Relaxed crystal structures

Cu2MgSnS4 (P-42m), relaxed in r2SCAN:
{"group": "P-42m", "cell": {"a": 5.518, "c": 5.405}, "sites": [["Cu", "2e", 0.5, 0, 0], ["Mg", "1b", 0.5, 0.5, 0.5], ["Sn", "1c", 0, 0, 0.5], ["S", "4n", 0.2501, 0.2501, 0.2288]]}

CaAg2GeS4 (P-42m), relaxed in r2SCAN:
{"group": "P-42m", "cell": {"a": 5.921, "c": 5.514}, "sites": [["Ag", "2e", 0.5, 0, 0], ["Ca", "1b", 0.5, 0.5, 0.5], ["Ge", "1c", 0, 0, 0.5], ["S", "4n", 0.2172, 0.2172, 0.2649]]}
